Relaxed crystal structures

V2O5 (Cmcm), relaxed in r2SCAN:
{"group": "Cmcm", "cell": {"a": 6.445, "b": 12.036, "c": 5.334}, "sites": [["V", "4c", 0, 0.0965, 0.25], ["O", "4a", 0, 0, 0], ["V", "4c", 0, 0.6986, 0.25], ["O", "8f", 0, 0.2225, 0.4947], ["O", "8g", 0.2204, 0.6133, 0.25]]}

TaVO5 (Cmcm), relaxed in LDA:
{"group": "Cmcm", "cell": {"a": 6.689, "b": 12.421, "c": 5.511}, "sites": [["Ta", "4c", 0, 0.1043, 0.25], ["O", "4a", 0, 0, 0], ["V", "4c", 0, 0.6983, 0.25], ["O", "8f", 0, 0.2243, 0.5007], ["O", "8g", 0.2091, 0.619, 0.25]]}

VSbO5 (Cmcm), relaxed in r2SCAN:
{"group": "Cmcm", "cell": {"a": 6.708, "b": 12.238, "c": 5.499}, "sites": [["Sb", "4c", 0, 0.1053, 0.25], ["O", "4a", 0, 0, 0], ["V", "4c", 0, 0.6955, 0.25], ["O", "8f", 0, 0.2258, 0.4962], ["O", "8g", 0.2054, 0.6131, 0.25]]}

LiMgVO4 (Cmcm), relaxed in r2SCAN:
{"group": "Cmcm", "cell": {"a": 5.861, "b": 8.584, "c": 6.338}, "sites": [["Mg", "4c", 0, 0.3334, 0.25], ["Li", "4a", 0, 0, 0], ["V", "4c", 0, 0.6473, 0.25], ["O", "8f", 0, 0.2393, 0.5285], ["O", "8g", 0.2249, 0.5195, 0.25]]}

LiCaVO4 (Cmcm), relaxed in r2SCAN:
{"group": "Cmcm", "cell": {"a": 5.814, "b": 8.566, "c": 7.061}, "sites": [["Ca", "4c", 0, 0.3031, 0.25], ["Li", "4a", 0, 0, 0], ["V", "4c", 0, 0.6594, 0.25], ["O", "8f", 0, 0.2244, 0.5551], ["O", "8g", 0.237, 0.5408, 0.25]]}

KMgVO4 (Cmcm), relaxed in r2SCAN:
{"group": "Cmcm", "cell": {"a": 5.645, "b": 9.202, "c": 7.165}, "sites": [["K", "4c", 0, 0.3229, 0.25], ["Mg", "4a", 0, 0, 0], ["V", "4c", 0, 0.6729, 0.25], ["O", "8f", 0, 0.2105, 0.5684], ["O", "8g", 0.2508, 0.5619, 0.25]]}

LiZnVO4 (Cmcm), relaxed in r2SCAN:
{"group": "Cmcm", "cell": {"a": 5.836, "b": 8.617, "c": 6.241}, "sites": [["Zn", "4c", 0, 0.333, 0.25], ["Li", "4a", 0, 0, 0], ["V", "4c", 0, 0.6431, 0.25], ["O", "8f", 0, 0.242, 0.5255], ["O", "8g", 0.23, 0.519, 0.25]]}
